Relaxed point defects in NaCuO2 (C2/m)

Each is one defect in a periodic cell, named by the atoms that it adds and removes. Nearby atoms may have rearranged, and its site needn't be the most stable one. Unless it was free, the lattice is the bulk crystal's, which may come from another functional.

One Cu vacancy (Cu16Na17O34, charge -3), relaxed in r2SCAN:
67
Lattice="-9.5802 -1.3647 0.1273 3.1774 8.188 5.1805 3.2095 8.188 -5.2654" pbc="T T T"
O -2.89 6.832 -3.987
O 0.229 8.181 -4.02
O 3.457 9.789 -3.976
O -6.077 5.239 -3.868
Na -4.96 6.827 -2.811
Na 1.647 6.829 -2.717
Na 1.625 9.521 -2.704
Na 1.603 4.096 -2.633
Na -1.599 5.504 -2.564
Na -1.623 8.223 -2.559
Na -4.779 4.045 -2.539
Na -4.767 9.568 -2.531
Na -1.636 10.975 -2.548
O -3.509 2.712 -1.153
O -0.29 4.185 -1.213
O -3.512 5.428 -1.157
O -0.272 6.904 -1.22
O -3.53 8.115 -1.167
O 2.879 8.189 -1.243
O -0.264 9.591 -1.204
O 2.899 10.919 -1.231
O -0.224 12.301 -1.214
O 2.872 13.654 -1.243
O -6.63 1.36 -1.126
O -6.672 4.094 -1.102
O -3.497 10.835 -1.149
Cu -3.195 1.353 0.041
Cu -0.009 2.785 -0.005
Cu -3.222 4.071 0.043
Cu 0.023 5.528 -0.012
Cu -3.232 6.785 0.041
Cu 0.036 8.23 -0.003
Cu -3.22 9.487 0.05
Cu 3.195 9.549 -0.046
Cu 0.026 10.946 -0.005
Cu -3.188 12.231 0.043
Cu 3.183 12.289 -0.045
Cu 0 13.663 -0.002
Cu 3.187 15.007 -0.047
Cu -6.383 0.01 0.086
Cu -6.379 2.727 0.083
Cu -6.392 5.468 0.084
O 3.476 10.922 1.14
O 0.3 4.181 1.187
O -2.932 5.425 1.242
O 0.334 6.9 1.206
O 0.316 9.588 1.195
O 0.313 12.304 1.191
O 3.433 13.657 1.164
O -6.068 1.363 1.282
O -2.97 2.715 1.252
O -6.096 4.098 1.269
O -6.076 6.827 1.282
O -2.926 8.112 1.258
O -2.909 10.831 1.25
Na -1.56 4.044 2.585
Na 1.571 5.446 2.57
Na -1.574 6.794 2.598
Na -1.598 9.512 2.6
Na 1.584 10.972 2.576
Na -4.821 5.496 2.743
Na -4.843 8.187 2.755
Na 1.76 8.188 2.849
O 2.879 9.776 3.906
O -6.654 5.227 4.014
O -0.307 8.185 4.025
O -3.424 6.836 4.059

One Cu vacancy (Cu16Na17O34, charge -1), loosely relaxed in r2SCAN:
67
Lattice="-9.5802 -1.3647 0.1273 3.1774 8.188 5.1805 3.2095 8.188 -5.2654" pbc="T T T"
O -2.88 6.811 -3.997
O 0.236 8.199 -4.023
O 3.481 9.685 -3.946
O -6.093 5.343 -3.824
Na -4.842 6.834 -2.66
Na 1.601 6.844 -2.662
Na 1.598 9.539 -2.661
Na 1.603 4.096 -2.634
Na -1.592 5.453 -2.586
Na -1.612 8.18 -2.574
Na -1.611 10.932 -2.575
Na -4.764 4.088 -2.513
Na -4.758 9.578 -2.508
O -0.287 4.048 -1.191
O -0.29 6.801 -1.2
O 2.89 8.19 -1.228
O -0.289 9.535 -1.194
O 2.896 10.928 -1.227
O -0.263 12.268 -1.201
O 2.895 13.659 -1.237
O -6.657 1.358 -1.11
O -3.485 2.747 -1.144
O -6.693 4.089 -1.094
O -3.485 5.486 -1.147
O -3.496 8.218 -1.144
O -3.486 10.967 -1.13
Cu -3.202 1.378 0.047
Cu -0.001 2.605 -0.007
Cu -3.199 4.116 0.044
Cu 0.002 5.412 -0.012
Cu -3.202 6.857 0.043
Cu 0.005 8.16 -0.005
Cu 3.197 9.558 -0.047
Cu 0.003 10.9 -0.005
Cu 3.19 12.295 -0.047
Cu -3.198 12.41 0.045
Cu 0.007 13.637 -0.009
Cu 3.182 15.026 -0.043
Cu -6.378 -0.01 0.081
Cu -6.387 2.721 0.085
Cu -6.393 5.459 0.085
Cu -3.198 9.604 0.051
O 3.496 10.927 1.133
O 3.46 13.658 1.149
O -2.934 2.748 1.239
O 0.29 4.049 1.168
O -2.909 5.482 1.232
O 0.301 6.799 1.181
O -2.905 8.215 1.239
O 0.289 9.53 1.186
O -2.909 10.968 1.23
O 0.29 12.269 1.183
O -6.092 1.356 1.275
O -6.093 4.089 1.265
O -6.085 6.826 1.265
Na 1.561 5.438 2.548
Na -1.585 4.086 2.611
Na -1.584 6.836 2.612
Na -1.604 9.564 2.626
Na 1.568 10.928 2.552
Na -4.798 5.477 2.701
Na -4.796 8.172 2.699
Na 1.646 8.183 2.693
O 2.898 9.671 3.862
O -6.68 5.332 3.987
O -0.316 8.205 4.036
O -3.434 6.816 4.061

One Cu vacancy (Cu16Na17O34, charge -2, atomic moments summing to 0.9 μB), relaxed in r2SCAN:
67
Lattice="-9.5802 -1.3647 0.1273 3.1774 8.188 5.1805 3.2095 8.188 -5.2654" pbc="T T T"
O -2.881 6.826 -3.99
O 0.231 8.186 -4.024
O 3.477 9.743 -3.962
O -6.085 5.285 -3.844
Na -4.896 6.828 -2.737
Na 1.619 6.832 -2.689
Na 1.612 9.525 -2.686
Na 1.603 4.096 -2.634
Na -1.594 5.484 -2.566
Na -1.616 8.21 -2.562
Na -1.622 10.959 -2.557
Na -4.772 4.063 -2.526
Na -4.758 9.574 -2.516
O -3.5 2.724 -1.151
O -0.287 4.12 -1.204
O -3.498 5.45 -1.152
O -0.278 6.862 -1.21
O -3.513 8.158 -1.156
O 2.886 8.189 -1.235
O -0.271 9.57 -1.198
O 2.897 10.921 -1.229
O -0.24 12.291 -1.206
O 2.88 13.652 -1.24
O -6.639 1.363 -1.116
O -6.68 4.093 -1.097
O -3.491 10.898 -1.142
Cu -3.204 1.362 0.042
Cu -0.002 2.709 -0.007
Cu -3.213 4.086 0.043
Cu 0.013 5.476 -0.012
Cu -3.219 6.814 0.042
Cu 0.022 8.202 -0.004
Cu -3.21 9.54 0.05
Cu 3.196 9.552 -0.047
Cu 0.017 10.929 -0.004
Cu -3.196 12.307 0.044
Cu 3.184 12.289 -0.047
Cu 0.007 13.655 -0.004
Cu 3.181 15.012 -0.046
Cu -6.377 0.004 0.085
Cu -6.38 2.727 0.085
Cu -6.392 5.464 0.086
O 3.485 10.924 1.135
O -2.956 2.725 1.245
O 0.295 4.118 1.179
O -2.925 5.446 1.237
O 0.315 6.858 1.194
O -2.919 8.154 1.248
O 0.302 9.566 1.19
O -2.91 10.897 1.241
O 0.303 12.292 1.189
O 3.443 13.653 1.155
O -6.077 1.364 1.279
O -6.093 4.095 1.268
O -6.083 6.828 1.275
Na -1.573 4.056 2.595
Na 1.56 5.442 2.553
Na -1.582 6.806 2.601
Na -1.603 9.532 2.604
Na 1.576 10.954 2.563
Na -4.808 5.49 2.726
Na -4.815 8.184 2.728
Na 1.698 8.188 2.776
O 2.888 9.731 3.881
O -6.674 5.273 3.999
O -0.316 8.191 4.029
O -3.428 6.83 4.063

One interstitial Na atom (Cu17Na18O34, charge +1), relaxed in r2SCAN:
69
Lattice="-9.5802 -1.3647 0.1273 3.1774 8.188 5.1805 3.2095 8.188 -5.2654" pbc="T T T"
O 3.503 9.543 -4.155
O -6.045 5.475 -4.027
O -2.799 6.829 -3.992
O 0.246 8.156 -3.939
Na -4.688 6.797 -2.659
Na 1.634 6.828 -2.662
Na -4.693 9.523 -2.683
Na -1.465 5.536 -2.646
Na 1.618 9.547 -2.618
Na -4.89 4.133 -2.535
Na -1.603 8.221 -2.504
Na -1.601 10.919 -2.512
Na -2.112 3.055 -2.065
O 3.044 8.157 -1.384
O 3.078 10.951 -1.401
O -0.297 4.109 -1.229
O -0.266 6.858 -1.152
O -3.497 10.901 -1.168
O 2.909 13.697 -1.245
O -6.773 1.352 -1.079
O -6.763 4.091 -1.107
O -3.476 5.395 -1.112
O -3.511 8.161 -1.146
O -0.272 9.557 -1.092
O -0.272 12.254 -1.117
O -3.914 2.721 -0.898
Cu 3.601 9.549 -0.34
Cu 3.383 12.291 -0.174
Cu -0.001 2.723 -0.064
Cu -6.291 5.464 -0.006
Cu 0.016 5.456 -0.01
Cu -3.144 6.798 0.037
Cu -3.162 9.545 0.023
Cu -3.182 12.281 -0.005
Cu 0.023 13.633 0.045
Cu 3.091 14.997 0.037
Cu -6.361 -0.006 0.085
Cu -6.378 2.733 0.065
Cu -0.005 8.183 0.082
Cu -0.009 10.913 0.099
Cu -3.436 1.354 0.226
Cu -3.343 4.089 0.177
O 3.956 10.899 0.864
O 0.322 4.062 1.132
O -5.758 6.856 1.057
O 3.588 13.601 1.098
O -6.017 1.372 1.248
O -6.026 4.119 1.22
O 0.304 6.789 1.225
O -2.764 8.177 1.182
O -2.83 10.931 1.184
O -2.845 5.46 1.258
O 0.257 9.542 1.327
O 0.312 12.286 1.268
O -2.978 2.724 1.352
Na 2.383 9.7 1.772
Na 1.662 5.384 2.497
Na -1.57 4.081 2.63
Na -4.576 8.149 2.631
Na -4.786 5.439 2.684
Na -1.653 6.791 2.655
Na -1.705 9.566 2.671
Na -4.778 10.912 2.655
Na 1.138 7.936 2.991
O 2.752 9.558 3.927
O -6.717 5.451 4.061
O -3.533 6.788 4.116
O -0.664 8.195 4.236
Cu 3.162 8.188 5.109

One interstitial Cu atom (Cu18Na17O34, charge +1), relaxed in r2SCAN:
69
Lattice="-9.5802 -1.3647 0.1273 3.1774 8.188 5.1805 3.2095 8.188 -5.2654" pbc="T T T"
O 3.516 9.536 -4.236
O -6.064 5.475 -4.048
O -2.812 6.849 -3.982
O 0.227 8.167 -3.934
Na -4.712 6.802 -2.67
Na 1.621 6.834 -2.666
Na -4.717 9.506 -2.689
Na 1.648 9.554 -2.669
Na -1.486 5.554 -2.626
Na -4.888 4.14 -2.549
Na -1.588 8.243 -2.479
Na -1.582 10.925 -2.49
Na -2.081 3.06 -2.102
O 3.039 8.164 -1.384
O 3.056 10.957 -1.386
O -0.302 4.142 -1.246
O -3.501 10.882 -1.167
O 2.913 13.7 -1.235
O -6.762 1.366 -1.084
O -6.748 4.1 -1.114
O -3.494 5.408 -1.112
O -0.27 6.873 -1.127
O -3.511 8.162 -1.147
O -0.18 9.564 -1.072
O -0.267 12.26 -1.1
O -3.889 2.724 -0.922
Cu 3.511 9.557 -0.308
Cu 0.007 2.724 -0.13
Cu 3.31 12.288 -0.13
Cu -6.313 5.471 0.007
Cu 0.005 5.456 -0.003
Cu -3.145 6.801 0.034
Cu -3.158 9.538 0.02
Cu -3.192 12.266 -0.008
Cu -6.367 0.007 0.088
Cu -6.373 2.742 0.063
Cu 0.096 8.186 0.097
Cu 0.097 10.927 0.108
Cu 0.01 13.652 0.054
Cu 3.065 15.003 0.05
Cu -3.442 1.361 0.219
Cu -3.344 4.093 0.164
O 3.729 10.869 0.989
O 0.304 4.043 1.115
O -5.847 6.878 1.12
O 3.549 13.612 1.12
O -6.027 4.122 1.222
O 0.31 6.772 1.243
O -2.758 8.18 1.182
O -2.861 10.915 1.195
O -6.021 1.386 1.253
O -2.981 2.73 1.342
O -2.872 5.465 1.26
O 0.519 9.554 1.344
O 0.307 12.32 1.279
Cu 2.414 9.566 1.797
Na 1.663 5.351 2.488
Na 4.775 12.281 2.539
Na -1.574 4.085 2.623
Na -4.554 8.167 2.633
Na -4.791 5.44 2.692
Na -1.669 6.78 2.661
Na -1.679 9.57 2.661
Na 1.103 7.854 3.038
O 2.773 9.549 3.793
O -6.711 5.408 4.033
O -3.545 6.8 4.118
O -0.695 8.196 4.244
Cu -6.404 6.81 5.169

One interstitial Cu atom (Cu18Na17O34, charge +2, atomic moments summing to 1 μB), loosely relaxed in r2SCAN:
69
Lattice="-9.5802 -1.3647 0.1273 3.1774 8.188 5.1805 3.2095 8.188 -5.2654" pbc="T T T"
O 3.539 9.538 -4.229
O -6.057 5.484 -4.05
O -2.818 6.847 -3.99
O 0.221 8.167 -3.945
Na 1.614 6.842 -2.68
Na -4.709 9.498 -2.666
Na 1.656 9.555 -2.705
Na -1.488 5.566 -2.635
Na -4.705 6.805 -2.649
Na -4.897 4.144 -2.542
Na -1.589 8.247 -2.488
Na -1.588 10.919 -2.497
Na -2.111 3.121 -2.084
O 3.015 8.172 -1.374
O 3.035 10.956 -1.376
O -0.292 4.135 -1.242
O -3.504 10.885 -1.16
O 2.912 13.693 -1.236
O -6.788 1.368 -1.082
O -6.765 4.113 -1.106
O -3.498 5.407 -1.115
O -0.273 6.876 -1.125
O -3.5 8.164 -1.148
O -0.141 9.561 -1.091
O -0.282 12.25 -1.095
O -3.911 2.725 -0.921
Cu 3.466 9.56 -0.292
Cu 0.034 2.727 -0.124
Cu 3.292 12.29 -0.126
Cu -6.342 5.474 0.014
Cu 0.011 5.456 -0.006
Cu -3.13 6.8 0.025
Cu -3.145 9.538 0.016
Cu -3.185 12.264 -0.005
Cu 3.046 15.003 0.049
Cu -6.379 0.008 0.086
Cu -6.386 2.742 0.062
Cu 0.136 8.182 0.074
Cu 0.139 10.928 0.084
Cu 0 13.652 0.051
Cu -3.464 1.361 0.217
Cu -3.361 4.094 0.165
O 3.682 10.87 1.002
O 0.308 4.037 1.109
O -5.912 6.885 1.14
O 3.543 13.611 1.114
O -6.027 1.387 1.245
O -6.045 4.127 1.219
O 0.327 6.775 1.228
O -2.716 8.179 1.164
O -2.852 10.915 1.194
O -2.987 2.729 1.334
O -2.875 5.466 1.253
O 0.651 9.55 1.283
O 0.319 12.31 1.262
Cu 2.439 9.556 1.944
Na 1.665 5.335 2.498
Na 4.781 12.292 2.525
Na -1.586 4.081 2.617
Na -4.482 8.167 2.588
Na -4.795 5.43 2.684
Na -1.676 6.77 2.661
Na -1.688 9.571 2.668
Na 1.07 7.79 3.054
O 2.805 9.55 3.812
O -6.703 5.418 4.045
O -3.571 6.798 4.122
O -0.715 8.194 4.242
Cu -6.377 6.808 5.177

O in place of one Na atom (Cu17Na16O35, charge -1), loosely relaxed in r2SCAN:
68
Lattice="-9.5802 -1.3647 0.1273 3.1774 8.188 5.1805 3.2095 8.188 -5.2654" pbc="T T T"
O 0.191 8.179 -4.215
O 3.622 9.546 -4.139
O -2.865 6.85 -4.013
O -6.089 5.47 -3.95
Na -1.534 8.176 -2.68
Na -1.533 10.934 -2.671
Na -4.802 4.123 -2.567
Na 1.617 4.298 -2.622
Na -1.525 5.486 -2.603
Na -4.758 6.852 -2.574
Na 1.595 7.445 -2.636
Na -4.75 9.538 -2.555
Na 1.609 11.66 -2.634
O 0.413 9.557 -2.132
O -3.493 2.741 -1.299
O -3.444 5.511 -1.254
O 2.925 13.547 -1.282
O -0.293 4.097 -1.19
O -3.387 8.211 -1.193
O 3.087 8.197 -1.15
O -3.411 10.92 -1.159
O 3.096 10.892 -1.166
O -6.684 1.406 -1.106
O -6.627 4.138 -1.069
O -0.268 6.828 -1.136
O -0.278 12.276 -1.148
O -0.469 9.548 -1.018
Cu 3.164 14.98 -0.157
Cu -3.248 1.353 -0.118
Cu -3.217 4.103 -0.099
Cu 0.038 2.714 -0.028
Cu 0.022 5.431 0.018
Cu -3.165 6.82 -0.015
Cu -3.161 9.55 0.029
Cu 3.298 9.557 0.03
Cu -3.185 12.285 0.045
Cu 3.262 12.28 -0.018
Cu 0.038 13.672 -0.005
Cu -6.384 0.024 0.068
Cu -6.378 2.753 0.1
Cu -6.318 5.47 0.148
Cu -0.007 8.148 0.116
Cu -0.014 10.953 0.108
O -3.013 2.734 1.041
O -2.942 5.425 1.149
O 3.48 13.702 1.12
O 0.307 4.055 1.185
O 0.344 6.76 1.235
O -2.869 8.165 1.201
O -2.878 10.914 1.226
O 3.542 10.948 1.214
O 0.332 12.346 1.224
O -6.1 1.37 1.271
O -6.105 4.081 1.326
O 0.282 9.554 1.272
O -6.058 6.823 1.359
Na 1.599 5.417 2.613
Na -1.607 6.608 2.595
Na 1.61 8.173 2.607
Na -1.651 9.504 2.621
Na 1.629 10.922 2.584
Na -4.764 5.458 2.694
Na -4.75 8.243 2.68
O -0.341 8.139 3.896
O 2.916 9.544 3.962
O -6.696 5.448 4.118
O -3.482 6.837 4.06
Cu -6.377 6.823 5.287

O in place of one Cu atom (Cu16Na17O35, charge -1), loosely relaxed in r2SCAN:
68
Lattice="-9.5802 -1.3647 0.1273 3.1774 8.188 5.1805 3.2095 8.188 -5.2654" pbc="T T T"
O -2.872 6.801 -4.01
O 0.164 8.199 -4.01
O 3.505 9.763 -3.854
O -6.056 5.272 -3.735
Na -4.869 6.838 -2.698
Na 1.619 6.865 -2.676
Na 1.61 9.53 -2.669
Na -1.57 5.435 -2.596
Na -1.641 8.164 -2.571
Na -1.581 10.903 -2.605
Na -7.929 2.785 -2.529
Na -4.721 4.072 -2.484
Na -4.727 9.603 -2.469
O -3.437 2.725 -1.163
O -0.241 3.991 -1.225
O -3.446 5.474 -1.16
O -0.289 6.802 -1.234
O -3.487 8.204 -1.158
O 2.885 8.193 -1.205
O -0.295 9.536 -1.215
O 2.918 10.93 -1.203
O -3.431 11.022 -1.157
O -0.268 12.272 -1.218
O 2.915 13.656 -1.238
O -6.694 1.368 -1.094
O -6.666 4.094 -1.07
Cu 0.019 5.404 -0.054
Cu -3.246 1.366 0.049
Cu -3.166 4.103 0.027
Cu -3.18 6.847 0.024
Cu -0.014 8.157 -0.036
Cu -3.168 9.604 0.017
Cu 3.197 9.559 -0.025
Cu 0 10.901 -0.026
Cu 3.195 12.296 -0.025
Cu -0.001 13.634 -0.015
Cu 3.13 15.026 -0.033
Cu -6.397 -0.01 0.085
Cu 0.053 2.646 0.056
Cu -6.404 2.726 0.114
Cu -6.393 5.464 0.108
Cu -3.138 12.372 0.109
O -2.921 2.735 1.226
O 0.331 4.088 1.161
O -2.888 5.47 1.215
O 0.277 6.788 1.151
O -2.895 8.212 1.213
O 0.265 9.532 1.163
O -2.867 10.933 1.224
O 3.494 10.924 1.167
O 0.326 12.258 1.162
O 3.469 13.674 1.153
O -6.088 1.347 1.281
O -6.096 4.1 1.302
O -6.115 6.83 1.305
Na 1.476 8.174 2.496
Na -1.546 4.052 2.597
Na 1.587 5.455 2.584
Na -1.604 6.808 2.607
Na -1.632 9.563 2.629
Na 1.603 10.903 2.571
Na -4.748 5.473 2.653
Na -4.753 8.193 2.659
O -0.415 8.196 4.041
O 2.956 9.4 3.997
O -6.623 5.609 4.123
O -3.466 6.818 4.058
O 2.389 8.186 4.592

Na in place of one O atom (Cu17Na18O33, charge +1, atomic moments summing to 1.9 μB), loosely relaxed in r2SCAN:
68
Lattice="-9.5802 -1.3647 0.1273 3.1774 8.188 5.1805 3.2095 8.188 -5.2654" pbc="T T T"
O -2.796 6.83 -4.055
O 3.454 9.551 -4.091
O -6.135 5.479 -3.981
O 0.216 8.188 -3.923
Na -4.672 6.823 -2.819
Na -4.744 4.032 -2.713
Na 1.526 6.725 -2.662
Na -4.754 9.622 -2.71
Na -1.614 5.455 -2.608
Na -1.682 8.225 -2.584
Na 1.564 9.635 -2.644
Na -1.617 10.961 -2.638
O -6.557 4.071 -1.256
O 3.06 10.968 -1.345
O -0.352 4.121 -1.19
O -0.443 6.84 -1.163
O -0.372 9.557 -1.174
O -3.501 10.957 -1.214
O -0.281 12.261 -1.202
O 2.818 13.674 -1.176
O -6.759 1.381 -1.127
O -3.498 2.67 -1.134
O -3.737 5.436 -1.135
O -3.801 8.178 -1.129
Cu -5.509 5.234 -0.183
Cu -5.593 8.367 -0.155
Cu -6.372 0.023 0.034
Cu -0.049 2.737 -0.025
Cu -6.452 2.777 0.041
Cu -3.139 4.058 0.001
Cu -0.084 5.472 0.015
Cu -3.187 6.818 0.01
Cu -0.23 8.197 0.047
Cu -3.17 9.589 -0.041
Cu 0.011 10.91 0.002
Cu -3.232 12.318 -0.023
Cu 3.167 12.256 -0.044
Cu 0.034 13.648 -0.043
Cu -3.343 1.354 0.147
Cu 3.014 14.991 0.08
O -5.32 6.821 0.873
Na 2.162 7.847 0.891
O -2.703 5.433 1.125
O -2.657 8.215 1.08
O -2.858 10.945 1.13
O 3.447 10.896 1.14
O -6.095 1.398 1.225
O -2.844 2.747 1.224
O -6.227 4.147 1.246
O 0.266 4.099 1.153
O 0.199 6.846 1.233
O 0.312 9.517 1.203
O 0.337 12.289 1.157
O 3.441 13.6 1.184
Na 1.624 10.936 2.524
Na -1.555 4.112 2.64
Na 1.495 5.436 2.619
Na -4.794 10.891 2.634
Na -4.778 5.441 2.661
Na -1.693 6.812 2.655
Na -4.806 8.183 2.667
Na -1.708 9.585 2.662
Na 1.125 8.273 3.123
O 2.827 9.561 3.954
O -6.772 5.509 4.056
O -3.563 6.817 4.055
O -0.726 8.184 4.25
Cu 3.138 8.208 5.145

Na in place of one O atom (Cu17Na18O33, charge +3), relaxed in r2SCAN:
68
Lattice="-9.5802 -1.3647 0.1273 3.1774 8.188 5.1805 3.2095 8.188 -5.2654" pbc="T T T"
O -2.766 6.835 -4.063
O 3.427 9.553 -4.08
O -6.162 5.464 -3.968
O 0.238 8.177 -3.94
Na -4.672 6.819 -2.885
Na -4.705 4.022 -2.762
Na -4.744 9.621 -2.751
Na -1.596 5.457 -2.626
Na 1.508 6.723 -2.649
Na -1.641 8.225 -2.617
Na 1.539 9.626 -2.641
Na -1.582 10.961 -2.636
O 3.166 10.925 -1.311
O -6.424 4.093 -1.226
O -0.375 4.117 -1.184
O -0.469 6.837 -1.16
O -0.412 9.562 -1.169
O -3.5 10.953 -1.217
O -0.247 12.267 -1.214
O 2.832 13.644 -1.156
O -6.741 1.393 -1.117
O -3.523 2.675 -1.124
O -3.853 5.46 -1.117
O -3.861 8.165 -1.131
Cu -5.489 5.227 -0.124
Cu -5.497 8.394 -0.112
Cu -3.153 9.588 -0.068
Cu -6.345 0.024 0.036
Cu -0.075 0.016 -0.013
Cu -0.071 2.737 -0.013
Cu -6.441 2.767 0.047
Cu -3.14 4.06 -0.016
Cu -0.085 5.476 0.012
Cu -3.18 6.819 -0.021
Cu -0.267 8.198 0.046
Cu -0.008 10.916 -0.002
Cu 3.148 12.24 -0.025
Cu -3.244 12.316 -0.016
Cu 0.065 13.65 -0.049
Cu -3.321 1.346 0.138
Cu 3.029 14.974 0.086
Na 2.117 8.094 0.826
O -5.312 6.811 0.887
O -2.65 8.207 1.041
O 0.289 4.106 1.146
O -2.692 5.451 1.085
O 3.363 10.776 1.104
O -2.869 10.919 1.119
O 0.374 12.29 1.14
O -6.088 1.412 1.228
O -2.826 2.758 1.201
O -6.265 4.222 1.198
O 0.225 6.857 1.212
O 0.257 9.529 1.204
O 3.441 13.567 1.193
Na -1.542 4.112 2.625
Na 1.489 5.456 2.611
Na -4.796 10.871 2.635
Na 1.564 10.922 2.567
Na -4.798 5.454 2.746
Na -1.675 6.805 2.652
Na -1.701 9.57 2.667
Na -4.853 8.165 2.77
Na 1.12 8.224 3.111
O 2.785 9.555 3.98
O -6.787 5.502 4.08
O -3.53 6.829 4.061
O -0.718 8.164 4.264

Na in place of one O atom (Cu17Na18O33, charge +2, atomic moments summing to 0.9 μB), loosely relaxed in r2SCAN:
68
Lattice="-9.5802 -1.3647 0.1273 3.1774 8.188 5.1805 3.2095 8.188 -5.2654" pbc="T T T"
O -2.783 6.832 -4.059
O 3.447 9.547 -4.095
O -6.137 5.474 -3.984
O 0.219 8.186 -3.929
Na -4.668 6.824 -2.842
Na -4.715 4.028 -2.741
Na 1.526 6.728 -2.665
Na -4.759 9.618 -2.725
Na -1.596 5.458 -2.625
Na -1.673 8.225 -2.594
Na 1.553 9.636 -2.647
Na -1.609 10.963 -2.632
O -6.488 4.078 -1.257
O 3.086 10.95 -1.332
O -0.355 4.118 -1.192
O -0.451 6.837 -1.163
O -0.383 9.556 -1.173
O -3.511 10.948 -1.208
O -0.271 12.262 -1.204
O 2.814 13.665 -1.163
O -6.746 1.388 -1.119
O -3.5 2.675 -1.13
O -3.785 5.451 -1.122
O -3.806 8.178 -1.133
Cu -5.507 5.227 -0.158
Cu -5.578 8.376 -0.134
Cu -6.362 0.025 0.038
Cu -0.055 2.735 -0.026
Cu -6.443 2.777 0.041
Cu -3.139 4.063 -0.004
Cu -0.092 5.47 0.012
Cu -3.185 6.824 -0.002
Cu -0.233 8.195 0.041
Cu -3.175 9.585 -0.046
Cu 0.011 10.908 -0.002
Cu -3.237 12.316 -0.023
Cu 3.166 12.252 -0.038
Cu 0.049 13.648 -0.045
Cu -3.339 1.356 0.147
Cu 3.017 14.987 0.084
O -5.327 6.811 0.844
Na 2.144 7.889 0.906
O 0.265 4.098 1.15
O -2.719 5.448 1.117
O -2.69 8.215 1.083
O -2.862 10.93 1.121
O 3.44 10.861 1.131
O 0.361 12.287 1.146
O -6.096 1.409 1.228
O -2.843 2.756 1.217
O -6.246 4.192 1.22
O 0.193 6.845 1.225
O 0.301 9.515 1.2
O 3.454 13.592 1.183
Na 1.614 10.929 2.533
Na -1.553 4.111 2.639
Na 1.475 5.435 2.627
Na -4.792 10.889 2.639
Na -4.776 5.451 2.698
Na -1.689 6.81 2.657
Na -4.803 8.181 2.697
Na -1.702 9.581 2.662
Na 1.113 8.269 3.135
O 2.825 9.555 3.956
O -6.78 5.504 4.06
O -3.55 6.824 4.062
O -0.733 8.179 4.263
Cu 3.133 8.203 5.146

Na in place of one Cu atom (Cu16Na18O34, charge -2), relaxed in r2SCAN:
68
Lattice="-9.5802 -1.3647 0.1273 3.1774 8.188 5.1805 3.2095 8.188 -5.2654" pbc="T T T"
Na 3.185 8.188 -5.256
O 0.359 8.173 -4.052
O -2.919 6.835 -3.975
O 3.489 9.831 -3.956
O -6.075 5.188 -3.818
Na 1.634 9.553 -2.658
Na -1.608 5.514 -2.567
Na -4.891 6.806 -2.629
Na 1.632 6.793 -2.648
Na -1.575 8.225 -2.594
Na -7.974 2.729 -2.505
Na -4.771 4.009 -2.533
Na -4.745 9.577 -2.529
Na -1.631 10.965 -2.541
O -0.289 4.222 -1.212
O -3.511 5.413 -1.15
O -0.284 6.916 -1.213
O -3.495 8.1 -1.165
O 2.878 8.187 -1.228
O -0.264 9.602 -1.204
O 2.901 10.921 -1.223
O -0.23 12.308 -1.207
O 2.846 13.648 -1.229
O -6.627 1.359 -1.116
O -3.515 2.703 -1.141
O -6.673 4.087 -1.09
O -3.485 10.801 -1.14
Cu 3.214 14.999 -0.054
Cu -3.174 1.347 0.036
Cu -0.001 2.832 -0.012
Cu -3.222 4.06 0.05
Cu 0.009 5.552 -0.008
Cu -3.21 6.766 0.045
Cu 0.017 8.246 -0.001
Cu 3.197 9.553 -0.044
Cu 0.029 10.952 -0.006
Cu 3.173 12.287 -0.041
Cu -0.016 13.665 0.007
Cu -6.405 0.012 0.098
Cu -6.365 2.725 0.086
Cu -6.388 5.459 0.088
Cu -3.2 9.459 0.051
Cu -3.191 12.18 0.056
O 3.481 10.925 1.135
O 0.295 4.211 1.183
O -2.929 5.41 1.248
O 0.304 6.912 1.209
O 0.317 9.599 1.194
O 0.322 12.308 1.185
O 3.434 13.653 1.161
O -6.037 1.363 1.273
O -2.962 2.704 1.251
O -6.092 4.091 1.268
O -6.069 6.825 1.272
O -2.909 8.096 1.257
O -2.902 10.789 1.255
Na -1.559 4.047 2.585
Na 1.554 5.435 2.574
Na -1.615 6.786 2.636
Na -1.585 9.497 2.612
Na 1.578 11.002 2.576
Na -4.827 5.46 2.706
Na -4.826 8.216 2.697
Na 1.699 8.205 2.671
O 2.879 9.823 3.865
O -6.683 5.183 4.002
O -0.271 8.177 4.018
O -3.544 6.839 4.094
